Relaxed surfaces of ZnCr2S4 (Fd-3m)

Miller indices refer to the conventional cell with roughly a = 10.0 Å. A slab's termination, or an adsorbate's site, needn't be the most stable one. Unless it was free, the lattice is the bulk crystal's, which may come from another functional.

A (111) slab with H added as an adsorbate (16 Cr, 1 H, 32 S and 8 Zn atoms, net moment 47 μB), relaxed in RPBE with the first 39 atoms held:
57
Lattice="7.1758 0 0 0 12.4288 0 0 0 25.998" pbc="T T F"
Cr 5.382 3.067 6.275
Zn 1.794 5.35 7.259
S 1.794 7.537 7.288
S 0.214 10.288 7.35
S 3.374 10.288 7.35
S 3.682 4.05 7.433
S 7.081 4.05 7.433
Zn 5.382 11.187 7.432
S 5.382 1.142 7.472
S 5.382 7.247 7.517
S 1.794 1.045 7.583
Cr -0.001 8.317 8.724
Cr 3.588 8.317 8.724
Cr 5.382 5.248 8.827
Cr 1.794 11.386 8.78
Cr 0.04 2.022 8.879
Cr 3.548 2.022 8.879
S 5.382 3.117 10.11
S 1.794 9.317 10.06
S 3.728 6.328 10.184
S 7.036 6.328 10.184
S 5.382 9.162 10.184
S 0.16 0.068 10.26
S 3.428 0.068 10.26
S 1.794 2.918 10.263
Zn 1.794 5.195 11.042
Zn 5.382 11.38 11.082
Cr 5.382 7.281 11.702
Cr 1.794 1.005 11.796
Zn 1.794 9.335 12.416
Zn 5.382 3.091 12.456
S 5.382 5.368 13.235
S 3.748 8.218 13.238
S 7.015 8.218 13.238
S 0.14 1.958 13.314
S 3.448 1.958 13.314
S 1.794 11.553 13.314
S 1.794 5.169 13.388
S 5.382 11.398 13.438
Cr 3.628 6.265 14.618
Cr 7.136 6.265 14.618
Cr 1.794 3.04 14.672
Cr 5.382 9.328 14.715
Cr 0 12.399 14.774
Cr 3.588 12.399 14.774
S 5.382 7.239 15.909
S 1.794 1.042 15.977
S 1.794 7.17 16.016
S 0.087 4.238 16.062
S 3.501 4.238 16.062
Zn 1.794 9.58 16.075
S 5.382 0.745 16.213
S 3.814 10.43 16.155
S 6.949 10.43 16.155
Zn 5.382 2.925 16.277
Cr 1.794 5.237 17.136
H 1.794 5.303 18.745

A (111) slab with OH added as an adsorbate (16 Cr, 1 H, 1 O, 32 S and 8 Zn atoms, net moment 47 μB), relaxed in RPBE with the first 39 atoms held:
58
Lattice="7.1758 0 0 0 12.4288 0 0 0 25.998" pbc="T T F"
Cr 5.382 3.067 6.275
Zn 1.794 5.35 7.259
S 1.794 7.537 7.288
S 0.214 10.288 7.35
S 3.374 10.288 7.35
S 3.682 4.05 7.433
S 7.081 4.05 7.433
Zn 5.382 11.187 7.432
S 5.382 1.142 7.472
S 5.382 7.247 7.517
S 1.794 1.045 7.583
Cr -0.001 8.317 8.724
Cr 3.588 8.317 8.724
Cr 5.382 5.248 8.827
Cr 1.794 11.386 8.78
Cr 0.04 2.022 8.879
Cr 3.548 2.022 8.879
S 5.382 3.117 10.11
S 1.794 9.317 10.06
S 3.728 6.328 10.184
S 7.036 6.328 10.184
S 5.382 9.162 10.184
S 0.16 0.068 10.26
S 3.428 0.068 10.26
S 1.794 2.918 10.263
Zn 1.794 5.195 11.042
Zn 5.382 11.38 11.082
Cr 5.382 7.281 11.702
Cr 1.794 1.005 11.796
Zn 1.794 9.335 12.416
Zn 5.382 3.091 12.456
S 5.382 5.368 13.235
S 3.748 8.218 13.238
S 7.015 8.218 13.238
S 0.14 1.958 13.314
S 3.448 1.958 13.314
S 1.794 11.553 13.314
S 1.794 5.169 13.388
S 5.382 11.398 13.438
Cr 3.626 6.259 14.626
Cr 7.14 6.258 14.63
Cr 1.794 3.034 14.671
Cr 5.382 9.334 14.725
Cr 3.597 12.413 14.779
Cr 7.167 12.413 14.779
S 5.382 7.244 15.915
S 1.794 1.034 15.972
S 1.796 7.107 16.015
S 0.175 4.263 16.084
S 3.422 4.255 16.071
Zn 1.795 9.466 16.084
S 3.789 10.439 16.135
S 6.977 10.438 16.134
S 5.382 0.831 16.179
Zn 5.394 3.044 16.276
Cr 1.824 5.289 17.448
O 1.941 5.936 19.114
H 2.063 6.853 19.411

A (111) slab (16 Cr, 32 S and 8 Zn atoms, net moment 48 μB), relaxed in RPBE with the first 39 atoms held:
56
Lattice="7.1758 0 0 0 12.4288 0 0 0 25.998" pbc="T T F"
Cr 5.382 3.067 6.275
Zn 1.794 5.35 7.259
S 1.794 7.537 7.288
S 0.214 10.288 7.35
S 3.374 10.288 7.35
S 3.682 4.05 7.433
S 7.081 4.05 7.433
Zn 5.382 11.187 7.432
S 5.382 1.142 7.472
S 5.382 7.247 7.517
S 1.794 1.045 7.583
Cr -0.001 8.317 8.724
Cr 3.588 8.317 8.724
Cr 5.382 5.248 8.827
Cr 1.794 11.386 8.78
Cr 0.04 2.022 8.879
Cr 3.548 2.022 8.879
S 5.382 3.117 10.11
S 1.794 9.317 10.06
S 3.728 6.328 10.184
S 7.036 6.328 10.184
S 5.382 9.162 10.184
S 0.16 0.068 10.26
S 3.428 0.068 10.26
S 1.794 2.918 10.263
Zn 1.794 5.195 11.042
Zn 5.382 11.38 11.082
Cr 5.382 7.281 11.702
Cr 1.794 1.005 11.796
Zn 1.794 9.335 12.416
Zn 5.382 3.091 12.456
S 5.382 5.368 13.235
S 3.748 8.218 13.238
S 7.015 8.218 13.238
S 0.14 1.958 13.314
S 3.448 1.958 13.314
S 1.794 11.553 13.314
S 1.794 5.169 13.388
S 5.382 11.398 13.438
Cr 3.629 6.264 14.619
Cr 7.137 6.263 14.619
Cr 1.794 3.038 14.67
Cr 5.382 9.329 14.718
Cr 0 12.399 14.773
Cr 3.587 12.398 14.773
S 5.382 7.242 15.915
S 1.794 1.04 15.981
S 1.795 7.141 16.028
S 0.096 4.235 16.065
S 3.496 4.234 16.062
Zn 1.795 9.522 16.07
S 3.801 10.427 16.149
S 6.965 10.427 16.149
S 5.381 0.746 16.211
Zn 5.386 2.933 16.241
Cr 1.797 5.214 17.221
